Relaxed structures from a DFT study of these cases:
- bis(cyclopentadienyl)dihydridomolybdenum adsorbed on a full inhibitor layer of acetic acid (bound by AcOH → C2H3O2* + ½ H2; 7.4 per nm²) on bare W(110)
- the reaction MoCp2H2 → MoH(C5H5)2* + H* (MoCp2H2 = bis(cyclopentadienyl)dihydridomolybdenum) at a full inhibitor layer of acetic acid (bound by AcOH → C2H3O2* + ½ H2; 7.4 per nm²) on bare W(110)
- the reaction MoCp2H2 → C10H11Mo* + H* (by C-H scission; MoCp2H2 = bis(cyclopentadienyl)dihydridomolybdenum) at a full inhibitor layer of acetic acid (bound by AcOH → C2H3O2* + ½ H2; 7.4 per nm²) on bare W(110)
- the reaction [C2H3O2]* + MoCp2H2 → H* + [C2H3O2]MoH(C5H5)2* (MoCp2H2 = bis(cyclopentadienyl)dihydridomolybdenum) at a full inhibitor layer of acetic acid (bound by AcOH → C2H3O2* + ½ H2; 7.4 per nm²) on bare W(110)
- bis(cyclopentadienyl)dihydridomolybdenum adsorbed on a full inhibitor layer of acetic acid (bound by AcOH → C2H3O2* + ½ H2; 7.4 per nm²), less one molecule per cell, on bare W(110)
- the reaction MoCp2H2 → C10H11Mo* + H* (by C-H scission; MoCp2H2 = bis(cyclopentadienyl)dihydridomolybdenum) at a full inhibitor layer of acetic acid (bound by AcOH → C2H3O2* + ½ H2; 7.4 per nm²), less one molecule per cell, on bare W(110)
- the reaction MoCp2H2 → MoH(C5H5)2* + H* (MoCp2H2 = bis(cyclopentadienyl)dihydridomolybdenum) at a full inhibitor layer of acetic acid (bound by AcOH → C2H3O2* + ½ H2; 7.4 per nm²), less one molecule per cell, on bare W(110)
- the reaction [C2H3O2]* + MoCp2H2 → H* + [C2H3O2]MoH(C5H5)2* (MoCp2H2 = bis(cyclopentadienyl)dihydridomolybdenum) at a full inhibitor layer of acetic acid (bound by AcOH → C2H3O2* + ½ H2; 7.4 per nm²), less one molecule per cell, on bare W(110)

They can include metastable forms and reference structures, such as a clean host or a free molecule. Learned potentials proposed many of the starting structures, and made any amorphous part.

A slab (C32H45MoO22W84), relaxed in r2SCAN+rVV10 with the first 42 atoms held:
184
Lattice="12.9382 0 0 -5.9863 11.47 0 0 0 30" pbc="T T F"
W 3.862 0.273 6
W 11.586 0.819 6
W 6.373 1.365 6
W 1.159 1.912 6
W 8.883 2.458 6
W 3.669 3.004 6
W -1.545 3.55 6
W 6.179 4.096 6
W 0.965 4.643 6
W 8.69 5.189 6
W 3.476 5.735 6
W -1.738 6.281 6
W 5.986 6.827 6
W 0.772 7.374 6
W 8.497 7.92 6
W 3.283 8.466 6
W -1.931 9.012 6
W 5.793 9.558 6
W 0.579 10.104 6
W -4.635 10.651 6
W 3.09 11.197 6
W 0 0 8.235
W 7.724 0.546 8.235
W 2.51 1.092 8.235
W 10.235 1.639 8.235
W 5.021 2.185 8.235
W -0.193 2.731 8.235
W 7.531 3.277 8.235
W 2.317 3.823 8.235
W 10.042 4.37 8.235
W 4.828 4.916 8.235
W -0.386 5.462 8.235
W 7.338 6.008 8.235
W 2.124 6.554 8.235
W -3.09 7.101 8.235
W 4.635 7.647 8.235
W -0.579 8.193 8.235
W 7.145 8.739 8.235
W 1.931 9.285 8.235
W -3.283 9.832 8.235
W 4.441 10.378 8.235
W -0.772 10.924 8.235
W -1.928 9.012 10.448
W 3.857 0.274 10.464
W 11.587 0.815 10.458
W 6.37 1.362 10.479
W 1.159 1.918 10.459
W 8.882 2.455 10.459
W 3.673 3.012 10.468
W -1.553 3.553 10.451
W 6.171 4.093 10.477
W 0.973 4.639 10.465
W 8.68 5.192 10.457
W 3.483 5.73 10.47
W -1.729 6.286 10.454
W 5.977 6.824 10.473
W 0.777 7.371 10.476
W 8.499 7.92 10.455
W 3.281 8.463 10.468
W 5.796 9.564 10.474
W 0.579 10.105 10.461
W -4.628 10.652 10.46
W 3.089 11.194 10.456
W -0.213 2.736 12.635
W 10.036 4.37 12.639
W -3.096 7.122 12.646
W -0.013 0.026 12.658
W 7.729 0.516 12.678
W 2.527 1.084 12.669
W 10.195 1.663 12.665
W 5.025 2.175 12.683
W 7.514 3.268 12.666
W 2.294 3.832 12.691
W -0.401 5.476 12.655
W 7.36 5.98 12.661
W 2.142 6.542 12.68
W 4.665 7.653 12.673
W -0.578 8.188 12.679
W 7.151 8.763 12.654
W 1.973 9.254 12.669
W -3.291 9.83 12.679
W 4.441 10.406 12.677
W -0.753 10.887 12.656
W 4.814 4.926 12.777
O 12.717 0.023 14.725
O 2.53 0.833 14.746
O 10.146 1.957 14.745
O -0.118 2.856 14.703
O 7.334 3.102 14.732
O 1.947 3.671 14.742
O 9.974 4.175 14.709
O -0.442 5.687 14.726
O 7.652 6.079 14.709
O -3.266 7 14.699
O 6.955 8.697 14.725
O 2.062 8.994 14.741
O -3.272 10.08 14.74
O -0.542 10.885 14.72
O 7.515 0.237 14.761
O 5.289 2.22 14.759
O 4.834 4.979 14.756
O 2.248 6.777 14.765
O -0.625 7.907 14.754
O 4.895 7.86 14.757
O 4.652 10.691 14.754
C 6.339 2.616 15.348
C 10 3.071 15.327
C 0.906 3.26 15.328
C 8.65 6.563 15.311
C -0.606 6.785 15.338
C 2.259 7.902 15.35
C 5.911 8.329 15.348
C -3.335 11.19 15.341
C 0.534 11.163 15.328
C 5.647 11.227 15.326
C 4.877 5.012 16.051
H 3.608 3.301 16.304
H 2.896 4.848 16.703
O 5.724 5.627 16.695
C 11.545 0.155 16.764
H 11.676 1.233 16.802
C 6.442 2.495 16.834
C 9.841 3.126 16.814
C 0.85 3.227 16.824
C 3.807 4.257 16.779
C -0.791 6.717 16.82
C 8.652 6.657 16.799
C 2.526 7.94 16.822
C 5.877 8.514 16.832
H 0.417 9.705 16.827
C 0.604 10.777 16.771
C -3.272 11.197 16.835
H -1.62 6.043 17.032
H 7.305 1.878 17.08
H 8.984 3.753 17.053
H 3.27 7.189 17.081
H -3.829 7.602 17.095
H 2.874 8.93 17.105
H 5.041 9.159 17.093
H 3.306 0.578 17.175
H 9.697 2.137 17.24
H 1.608 2.542 17.207
H -0.132 2.899 17.15
H 1.056 4.211 17.241
H 9.253 5.848 17.217
H 7.642 6.563 17.176
H -1.001 7.7 17.238
H 6.81 8.954 17.174
H -2.847 10.265 17.201
H 1.578 11.008 17.196
H -4.284 11.312 17.234
H 4.594 11.358 17.189
H 5.539 2.061 17.253
H 6.607 3.481 17.262
H 10.725 3.589 17.26
H 0.096 6.29 17.289
H 5.716 7.552 17.308
H 6.364 11.174 17.342
H -0.183 11.274 17.338
H 1.616 7.728 17.385
H 4.089 4.144 17.825
H 6.923 5.036 18.525
H 4.837 6.125 18.855
C 7.346 4.797 19.488
H 6.55 2.733 19.912
C 4.68 6.197 19.922
H 8.582 6.616 19.968
C 7.124 3.589 20.228
C 8.204 5.649 20.259
H 3.547 4.31 20.401
H 5.611 8.175 20.46
C 4.014 5.222 20.736
C 5.106 7.274 20.767
Mo 6.211 5.362 21.316
C 7.853 3.705 21.444
C 8.51 4.958 21.463
C 4.027 5.711 22.071
C 4.691 6.959 22.09
H 7.883 2.971 22.233
H 9.119 5.333 22.268
H 5.887 4.339 22.614
H 6.855 6.175 22.643
H 3.621 5.204 22.931
H 4.874 7.559 22.967

A slab (C32H45MoO22W84), relaxed in r2SCAN+rVV10 with the first 42 atoms held:
184
Lattice="12.9382 0 0 -5.9863 11.47 0 0 0 30" pbc="T T F"
W 3.862 0.273 6
W 11.586 0.819 6
W 6.373 1.365 6
W 1.159 1.912 6
W 8.883 2.458 6
W 3.669 3.004 6
W -1.545 3.55 6
W 6.179 4.096 6
W 0.965 4.643 6
W 8.69 5.189 6
W 3.476 5.735 6
W -1.738 6.281 6
W 5.986 6.827 6
W 0.772 7.374 6
W 8.497 7.92 6
W 3.283 8.466 6
W -1.931 9.012 6
W 5.793 9.558 6
W 0.579 10.104 6
W -4.635 10.651 6
W 3.09 11.197 6
W 0 0 8.235
W 7.724 0.546 8.235
W 2.51 1.092 8.235
W 10.235 1.639 8.235
W 5.021 2.185 8.235
W -0.193 2.731 8.235
W 7.531 3.277 8.235
W 2.317 3.823 8.235
W 10.042 4.37 8.235
W 4.828 4.916 8.235
W -0.386 5.462 8.235
W 7.338 6.008 8.235
W 2.124 6.554 8.235
W -3.09 7.101 8.235
W 4.635 7.647 8.235
W -0.579 8.193 8.235
W 7.145 8.739 8.235
W 1.931 9.285 8.235
W -3.283 9.832 8.235
W 4.441 10.378 8.235
W -0.772 10.924 8.235
W -1.554 3.553 10.449
W -1.929 9.012 10.45
W 3.856 0.275 10.465
W 11.586 0.814 10.457
W 6.37 1.364 10.48
W 1.159 1.918 10.458
W 8.881 2.455 10.458
W 3.673 3.012 10.469
W 6.171 4.092 10.478
W 0.973 4.641 10.463
W 8.68 5.192 10.457
W 3.483 5.73 10.471
W -1.73 6.286 10.456
W 5.977 6.824 10.473
W 0.776 7.371 10.475
W 8.5 7.92 10.455
W 3.282 8.463 10.467
W 5.796 9.563 10.472
W 0.578 10.106 10.46
W -4.628 10.652 10.46
W 3.089 11.194 10.455
W -0.216 2.736 12.63
W 10.037 4.37 12.637
W -0.014 0.025 12.658
W 7.729 0.52 12.679
W 2.528 1.085 12.668
W 10.194 1.659 12.662
W 5.027 2.176 12.689
W 7.516 3.268 12.666
W 2.292 3.835 12.689
W -0.4 5.476 12.656
W 7.358 5.98 12.658
W 2.141 6.543 12.68
W -3.099 7.121 12.657
W 4.668 7.653 12.674
W -0.582 8.186 12.68
W 7.155 8.762 12.652
W 1.97 9.258 12.66
W -3.292 9.829 12.68
W 4.442 10.404 12.675
W -0.753 10.888 12.655
W 4.812 4.924 12.783
O 12.713 0.019 14.729
O 2.526 0.835 14.746
O 10.149 1.949 14.742
O -0.125 2.85 14.699
O 7.344 3.117 14.735
O 1.936 3.671 14.732
O 9.981 4.169 14.708
O -0.434 5.686 14.726
O 7.633 6.057 14.71
O -3.283 6.979 14.715
O 6.973 8.691 14.716
O 2.054 9.011 14.726
O -3.275 10.082 14.741
O -0.539 10.885 14.721
O 7.515 0.247 14.762
O 5.303 2.227 14.77
O 4.83 4.98 14.759
O 2.25 6.795 14.762
O -0.624 7.905 14.754
O 4.911 7.861 14.76
O 4.65 10.682 14.751
C 10.01 3.063 15.323
C 0.899 3.255 15.321
C 8.637 6.518 15.319
C -0.594 6.783 15.339
C 2.27 7.924 15.339
C 5.933 8.324 15.346
C -3.345 11.191 15.342
C 0.535 11.171 15.329
C 5.643 11.217 15.327
C 6.349 2.639 15.356
C 4.842 5.001 16.058
H 3.585 3.269 16.244
H 2.873 4.803 16.716
O 5.649 5.64 16.728
C 11.531 0.135 16.768
H 11.678 1.211 16.818
C 6.454 2.541 16.847
C 9.853 3.114 16.811
C 0.849 3.22 16.816
C 3.783 4.206 16.755
C 8.643 6.552 16.812
C -0.745 6.723 16.824
C 2.583 7.98 16.796
C 5.931 8.498 16.831
H 0.422 9.723 16.844
C 0.604 10.796 16.776
C -3.3 11.2 16.837
H 3.353 7.245 17.022
H 7.307 1.911 17.095
H -0.124 2.864 17.14
H 9.017 3.767 17.051
H -1.465 5.942 17.066
H 8.834 7.577 17.136
H 2.925 8.98 17.052
H 6.851 8.985 17.145
H 5.072 9.096 17.125
H 3.331 0.541 17.179
H 9.683 2.125 17.225
H 1.625 2.556 17.2
H 1.037 4.209 17.233
H 9.463 5.94 17.183
H 7.696 6.192 17.2
H -1.083 7.679 17.22
H -2.942 10.243 17.212
H 1.576 11.035 17.199
H 4.569 11.348 17.175
H -4.305 11.39 17.22
H 5.548 2.121 17.273
H 6.629 3.532 17.265
H 10.752 3.547 17.259
H 0.2 6.445 17.295
H 5.84 7.523 17.303
H -0.186 11.296 17.335
H 1.713 7.746 17.411
H 6.333 11.135 17.353
H 4.063 4.054 17.797
H 4.245 6.121 18.759
H -0.394 4.57 18.933
H 1.824 5.617 18.93
H 1.181 7.453 19.715
H 3.386 8.489 19.666
C 3.92 6.336 19.767
C -0.207 4.906 19.939
H -1.176 6.904 19.956
C 3.479 7.589 20.252
C -0.623 6.143 20.482
Mo 1.716 6.089 20.543
H 0.924 3.197 20.826
H 4.184 4.367 20.78
C 3.875 5.399 20.833
C 0.52 4.19 20.93
C 3.157 7.461 21.634
C -0.164 6.228 21.824
C 3.414 6.099 21.995
C 0.538 5.01 22.105
H 2.84 8.255 22.289
H -0.356 7.036 22.51
H 3.308 5.679 22.982
H 0.975 4.741 23.052

A slab (C30H42MoO20W84), relaxed in r2SCAN+rVV10 with the first 42 atoms held:
177
Lattice="12.9382 0 0 -5.9863 11.47 0 0 0 30" pbc="T T F"
W 3.862 0.273 6
W 11.586 0.819 6
W 6.373 1.365 6
W 1.159 1.912 6
W 8.883 2.458 6
W 3.669 3.004 6
W -1.545 3.55 6
W 6.179 4.096 6
W 0.965 4.643 6
W 8.69 5.189 6
W 3.476 5.735 6
W -1.738 6.281 6
W 5.986 6.827 6
W 0.772 7.374 6
W 8.497 7.92 6
W 3.283 8.466 6
W -1.931 9.012 6
W 5.793 9.558 6
W 0.579 10.104 6
W -4.635 10.651 6
W 3.09 11.197 6
W 0 0 8.235
W 7.724 0.546 8.235
W 2.51 1.092 8.235
W 10.235 1.639 8.235
W 5.021 2.185 8.235
W -0.193 2.731 8.235
W 7.531 3.277 8.235
W 2.317 3.823 8.235
W 10.042 4.37 8.235
W 4.828 4.916 8.235
W -0.386 5.462 8.235
W 7.338 6.008 8.235
W 2.124 6.554 8.235
W -3.09 7.101 8.235
W 4.635 7.647 8.235
W -0.579 8.193 8.235
W 7.145 8.739 8.235
W 1.931 9.285 8.235
W -3.283 9.832 8.235
W 4.441 10.378 8.235
W -0.772 10.924 8.235
W 3.858 0.274 10.469
W 11.591 0.815 10.467
W 6.375 1.365 10.484
W 1.156 1.918 10.471
W 8.888 2.456 10.465
W 3.67 3.006 10.46
W -1.553 3.548 10.464
W 6.179 4.088 10.467
W 0.967 4.639 10.468
W 8.683 5.19 10.462
W 3.477 5.734 10.468
W -1.736 6.284 10.464
W 5.973 6.811 10.452
W 0.771 7.37 10.479
W 8.495 7.923 10.458
W 3.279 8.464 10.464
W -1.929 9.015 10.454
W 5.798 9.561 10.463
W 0.577 10.109 10.464
W -4.62 10.671 10.455
W 3.093 11.193 10.457
W 7.155 8.749 12.537
W 7.736 0.535 12.682
W 2.528 1.08 12.678
W 10.217 1.646 12.676
W 5.013 2.199 12.69
W -0.185 2.722 12.67
W 7.512 3.293 12.671
W 2.313 3.838 12.692
W 10.036 4.359 12.669
W 4.81 4.934 12.681
W -0.414 5.468 12.666
W 7.347 6.012 12.658
W 2.116 6.55 12.675
W -3.107 7.114 12.656
W 4.677 7.652 12.664
W -0.59 8.191 12.683
W 1.956 9.268 12.661
W -3.292 9.831 12.687
W 4.45 10.368 12.681
W -0.756 10.901 12.663
W 6.942 11.468 12.68
O 0.022 2.838 14.744
O 7.304 3.227 14.739
O 4.891 5.224 14.747
O -0.465 5.679 14.74
O -3.289 7.009 14.735
O 1.975 9.043 14.731
O -0.546 10.965 14.729
O 7.506 0.339 14.767
O 2.511 0.824 14.757
O 10.231 1.897 14.752
O 5.24 2.386 14.773
O 2.085 3.691 14.76
O 9.994 4.116 14.753
O 7.539 6.298 14.76
O 2.146 6.82 14.773
O 4.801 7.455 14.771
O -0.655 7.902 14.767
O -3.294 10.069 14.768
O 4.624 10.502 14.753
O 6.722 11.259 14.779
C 10.095 3.005 15.349
C 1.064 3.233 15.347
C 8.581 6.721 15.343
C -0.638 6.776 15.346
C 2.116 7.95 15.347
C 0.509 11.308 15.339
C 6.256 2.867 15.354
C 4.894 6.333 15.355
C 5.654 10.901 15.361
C -3.367 11.186 15.359
C 6.259 3.014 16.842
C 10.078 2.995 16.845
C 1.069 3.154 16.839
C 5.04 6.292 16.843
C -0.838 6.705 16.828
C 8.522 6.958 16.822
C 2.268 8.027 16.834
C 0.52 11.093 16.82
C 5.627 10.904 16.86
C -3.341 11.188 16.856
H -1.638 5.993 17.034
H 7.655 7.58 17.049
H 0.15 10.089 17.023
H 6.692 3.979 17.104
H 6.039 5.932 17.079
H 3.066 8.735 17.062
H 12.163 0.292 17.245
H 2.84 0.722 17.232
H 9.645 2.063 17.207
H 0.626 2.209 17.156
H 11.109 3.059 17.205
H 2.081 3.24 17.23
H 9.521 3.85 17.224
H 0.452 3.965 17.238
H -3.513 7.456 17.161
H -1.09 7.682 17.235
H 6.111 9.994 17.229
H -2.584 10.487 17.21
H -4.313 10.851 17.228
H 4.598 10.921 17.213
H 1.52 11.225 17.229
H 5.816 0.323 17.291
H 6.902 2.248 17.281
H 5.255 2.94 17.253
H 4.337 5.575 17.272
H 0.068 6.331 17.31
H 2.5 7.053 17.251
H 4.905 7.279 17.279
H 1.353 8.405 17.287
H 8.397 6.013 17.355
H 2.114 5.275 18.399
H 4.57 1.197 18.829
H 3.588 3.411 18.779
C 2.258 5.218 19.465
H 3.967 6.596 19.794
C 4.492 1.526 19.851
H 5.033 4.41 19.881
H 0.675 3.77 20.085
H 6.469 2.473 20.203
C 3.241 5.914 20.205
H 2.433 0.874 20.406
Mo 3.654 3.626 20.444
C 1.514 4.393 20.352
C 5.496 2.204 20.581
C 3.347 1.379 20.677
C 3.133 5.536 21.573
C 2.054 4.598 21.664
C 3.664 1.97 21.943
C 4.999 2.489 21.883
H 3.721 5.927 22.387
H 1.688 4.146 22.572
H 5.548 2.954 22.685
H 3.02 1.989 22.808

A slab (C30H42MoO20W84), relaxed in r2SCAN+rVV10 with the first 42 atoms held:
177
Lattice="12.9382 0 0 -5.9863 11.47 0 0 0 30" pbc="T T F"
W 3.862 0.273 6
W 11.586 0.819 6
W 6.373 1.365 6
W 1.159 1.912 6
W 8.883 2.458 6
W 3.669 3.004 6
W -1.545 3.55 6
W 6.179 4.096 6
W 0.965 4.643 6
W 8.69 5.189 6
W 3.476 5.735 6
W -1.738 6.281 6
W 5.986 6.827 6
W 0.772 7.374 6
W 8.497 7.92 6
W 3.283 8.466 6
W -1.931 9.012 6
W 5.793 9.558 6
W 0.579 10.104 6
W -4.635 10.651 6
W 3.09 11.197 6
W 0 0 8.235
W 7.724 0.546 8.235
W 2.51 1.092 8.235
W 10.235 1.639 8.235
W 5.021 2.185 8.235
W -0.193 2.731 8.235
W 7.531 3.277 8.235
W 2.317 3.823 8.235
W 10.042 4.37 8.235
W 4.828 4.916 8.235
W -0.386 5.462 8.235
W 7.338 6.008 8.235
W 2.124 6.554 8.235
W -3.09 7.101 8.235
W 4.635 7.647 8.235
W -0.579 8.193 8.235
W 7.145 8.739 8.235
W 1.931 9.285 8.235
W -3.283 9.832 8.235
W 4.441 10.378 8.235
W -0.772 10.924 8.235
W 3.858 0.274 10.47
W 11.59 0.816 10.468
W 6.375 1.365 10.484
W 1.157 1.918 10.471
W 8.887 2.456 10.466
W 3.67 3.006 10.461
W -1.553 3.548 10.464
W 6.178 4.088 10.468
W 0.968 4.639 10.468
W 8.683 5.19 10.461
W 3.478 5.734 10.469
W -1.736 6.284 10.463
W 5.973 6.811 10.451
W 0.772 7.37 10.479
W 8.495 7.923 10.457
W 3.278 8.465 10.463
W -1.928 9.014 10.454
W 5.798 9.562 10.463
W 0.578 10.109 10.465
W -4.62 10.671 10.454
W 3.093 11.194 10.458
W 7.155 8.749 12.536
W 12.931 -0.001 12.678
W 7.736 0.534 12.686
W 2.529 1.079 12.68
W 10.216 1.646 12.678
W 5.012 2.2 12.688
W -0.185 2.723 12.669
W 7.511 3.293 12.672
W 2.313 3.837 12.694
W 10.035 4.36 12.666
W 4.81 4.935 12.686
W -0.413 5.468 12.662
W 7.346 6.012 12.657
W 2.117 6.549 12.675
W -3.107 7.115 12.656
W 4.677 7.653 12.661
W -0.59 8.19 12.683
W 1.959 9.267 12.664
W -3.292 9.83 12.684
W 4.451 10.369 12.684
W -0.756 10.9 12.663
O 0.013 2.85 14.744
O 7.306 3.215 14.747
O 9.999 4.124 14.746
O -0.461 5.674 14.733
O -3.289 7.003 14.736
O 1.977 9.034 14.732
O -0.55 10.957 14.73
O 7.502 0.329 14.773
O 2.523 0.817 14.761
O 10.238 1.904 14.759
O 5.24 2.372 14.771
O 2.077 3.702 14.76
O 4.89 5.233 14.76
O 7.539 6.291 14.759
O 2.15 6.812 14.769
O 4.804 7.465 14.759
O -0.652 7.897 14.769
O -3.288 10.061 14.763
O 4.633 10.503 14.757
O 6.733 11.258 14.773
C 10.112 3.016 15.348
C 1.048 3.259 15.348
C 8.585 6.702 15.344
C -0.626 6.77 15.344
C 2.115 7.939 15.348
C 0.506 11.293 15.343
C 6.267 2.824 15.355
C 4.9 6.35 15.355
C 5.668 10.899 15.361
C -3.348 11.176 15.358
C 6.29 2.895 16.849
C 10.089 3.044 16.845
C 1.08 3.184 16.839
C 5.042 6.341 16.844
C -0.801 6.686 16.829
C 8.539 6.891 16.83
C 2.259 8.011 16.835
C 0.521 11.058 16.821
C 5.66 10.903 16.859
C -3.293 11.184 16.855
H -1.65 6.033 17.036
H 0.103 10.07 17.01
H 1.845 2.457 17.119
H 5.979 5.851 17.101
H 7.656 7.475 17.093
H 3.116 8.647 17.066
H 12.138 0.333 17.23
H 3.325 0.536 17.196
H 7.114 2.288 17.228
H 0.117 2.866 17.232
H 9.174 3.536 17.177
H 10.933 3.636 17.204
H 6.474 3.925 17.154
H -3.506 7.403 17.174
H 5.042 7.352 17.244
H 6.221 10.038 17.225
H -2.911 10.235 17.225
H 4.638 10.846 17.23
H 1.531 11.133 17.218
H -4.3 11.347 17.247
H 5.859 0.309 17.321
H 10.139 2.037 17.253
H 5.351 2.55 17.272
H 1.363 4.147 17.267
H 4.229 5.774 17.299
H 8.456 5.921 17.329
H 0.083 6.229 17.278
H 2.394 7.029 17.279
H -0.98 7.671 17.259
H 1.38 8.489 17.264
H 3.603 3.703 18.072
H 2.282 5.559 18.862
C 3.611 3.65 19.149
H 0.595 7.252 19.296
H 1.765 2.476 19.592
H 5.455 4.773 19.668
C 2.62 3.025 19.953
C 4.592 4.217 19.996
H 3.714 6.398 20.122
C 0.863 6.828 20.249
H -0.446 5.022 20.371
Mo 2.551 5.237 20.489
C 0.334 5.628 20.802
H 2.399 8.254 20.984
C 1.819 7.361 21.145
C 3.009 3.213 21.319
C 4.231 3.962 21.347
C 0.981 5.433 22.066
H 2.488 2.827 22.18
H 4.8 4.237 22.22
C 1.91 6.505 22.274
H 0.779 4.632 22.759
H 2.531 6.662 23.141

A slab (C30H42MoO20W84), relaxed in r2SCAN+rVV10 with the first 42 atoms held:
177
Lattice="12.9382 0 0 -5.9863 11.47 0 0 0 30" pbc="T T F"
W 3.862 0.273 6
W 11.586 0.819 6
W 6.373 1.365 6
W 1.159 1.912 6
W 8.883 2.458 6
W 3.669 3.004 6
W -1.545 3.55 6
W 6.179 4.096 6
W 0.965 4.643 6
W 8.69 5.189 6
W 3.476 5.735 6
W -1.738 6.281 6
W 5.986 6.827 6
W 0.772 7.374 6
W 8.497 7.92 6
W 3.283 8.466 6
W -1.931 9.012 6
W 5.793 9.558 6
W 0.579 10.104 6
W -4.635 10.651 6
W 3.09 11.197 6
W 0 0 8.235
W 7.724 0.546 8.235
W 2.51 1.092 8.235
W 10.235 1.639 8.235
W 5.021 2.185 8.235
W -0.193 2.731 8.235
W 7.531 3.277 8.235
W 2.317 3.823 8.235
W 10.042 4.37 8.235
W 4.828 4.916 8.235
W -0.386 5.462 8.235
W 7.338 6.008 8.235
W 2.124 6.554 8.235
W -3.09 7.101 8.235
W 4.635 7.647 8.235
W -0.579 8.193 8.235
W 7.145 8.739 8.235
W 1.931 9.285 8.235
W -3.283 9.832 8.235
W 4.441 10.378 8.235
W -0.772 10.924 8.235
W 5.969 6.805 10.441
W 3.859 0.277 10.473
W 11.596 0.816 10.473
W 6.378 1.366 10.484
W 1.158 1.919 10.479
W 8.89 2.457 10.463
W 3.671 3.007 10.458
W -1.549 3.551 10.463
W 6.181 4.088 10.467
W 0.968 4.641 10.468
W 8.683 5.189 10.459
W 3.476 5.735 10.468
W -1.735 6.286 10.46
W 0.77 7.372 10.478
W 8.493 7.919 10.458
W 3.276 8.465 10.462
W -1.93 9.019 10.454
W 5.798 9.559 10.466
W 0.578 10.112 10.463
W -4.62 10.67 10.464
W 3.095 11.194 10.454
W 7.135 8.712 12.535
W 12.904 0.033 12.71
W 7.747 0.541 12.681
W 2.544 1.101 12.687
W 10.224 1.652 12.665
W 5.019 2.206 12.694
W -0.176 2.739 12.68
W 7.516 3.292 12.673
W 2.321 3.849 12.698
W 10.037 4.363 12.669
W 4.81 4.934 12.685
W -0.414 5.48 12.669
W 7.35 6.016 12.66
W 2.108 6.553 12.678
W -3.108 7.104 12.658
W 4.682 7.656 12.66
W -0.595 8.198 12.676
W 1.956 9.271 12.664
W -3.252 9.834 12.704
W 4.441 10.361 12.694
W -0.748 10.909 12.667
H -5.008 10.029 13.541
O 10.233 1.908 14.733
O 0.038 2.888 14.748
O 7.31 3.229 14.737
O 9.994 4.121 14.74
O 4.903 5.236 14.74
O -0.467 5.702 14.732
O 7.54 6.298 14.738
O -3.296 7.01 14.721
O 4.801 7.46 14.741
O 1.979 9.043 14.728
O 4.603 10.527 14.729
O -0.515 10.986 14.718
O 7.534 0.351 14.761
O 2.528 0.829 14.76
O 5.246 2.395 14.764
O 2.105 3.716 14.754
O 2.154 6.825 14.759
O -0.657 7.922 14.754
O -3.131 10.094 14.783
O 6.627 11.451 14.797
C 10.097 3.011 15.341
C 4.917 6.351 15.347
C 8.577 6.719 15.342
C -0.634 6.8 15.342
C 2.132 7.951 15.346
C 0.536 11.324 15.339
C 6.264 2.866 15.354
C 1.081 3.278 15.355
C 5.578 11.027 15.377
C -3.281 11.201 15.376
C 6.269 2.99 16.842
C 10.075 2.993 16.833
C 1.095 3.216 16.847
C 5.089 6.342 16.827
C -0.803 6.736 16.825
C 8.518 6.939 16.811
C 2.318 8.018 16.827
C 0.538 11.107 16.817
C 5.501 11.063 16.85
C -3.276 11.203 16.866
H 3.207 8.617 17.033
H 0.175 10.099 17.009
H 6.641 3.975 17.116
H 6.035 5.858 17.057
H -1.579 6.006 17.057
H 7.739 7.677 17.07
H 12.023 0.452 17.248
H 2.983 0.717 17.245
H 9.558 2.102 17.188
H 0.796 2.218 17.173
H 11.104 2.942 17.198
H 2.085 3.457 17.227
H 0.368 3.929 17.244
H 9.604 3.895 17.22
H -3.465 7.306 17.175
H 5.121 7.346 17.244
H -1.071 7.71 17.23
H -2.592 10.439 17.234
H -4.275 10.946 17.237
H 4.46 11.076 17.169
H 1.533 11.243 17.236
H 5.819 0.322 17.29
H 6.961 2.261 17.265
H 5.272 2.837 17.25
H 4.3 5.744 17.288
H 8.256 6.013 17.327
H 0.124 6.389 17.285
H 2.435 7.027 17.254
H 1.471 8.521 17.29
H 5.989 10.157 17.275
C 6.62 8.793 18.875
H -5.481 10.983 18.987
H 4.651 9.742 19.381
H 8.498 7.771 19.527
H 2.147 1.211 19.662
C 5.532 9.212 19.72
C 7.535 8.19 19.793
H 6.064 11.44 20.339
H -2.595 10.404 20.372
C 1.935 0.622 20.539
Mo 7.337 10.349 20.534
C -3.407 10.876 20.901
C 7.013 8.197 21.13
C 5.74 8.838 21.091
C 0.957 0.924 21.52
H 0.299 1.777 21.508
H 5.06 8.972 21.92
H 7.484 7.791 22.015
C -4.004 10.433 22.124
C -5.012 11.374 22.507
H -3.721 9.553 22.679
H -5.625 11.338 23.393
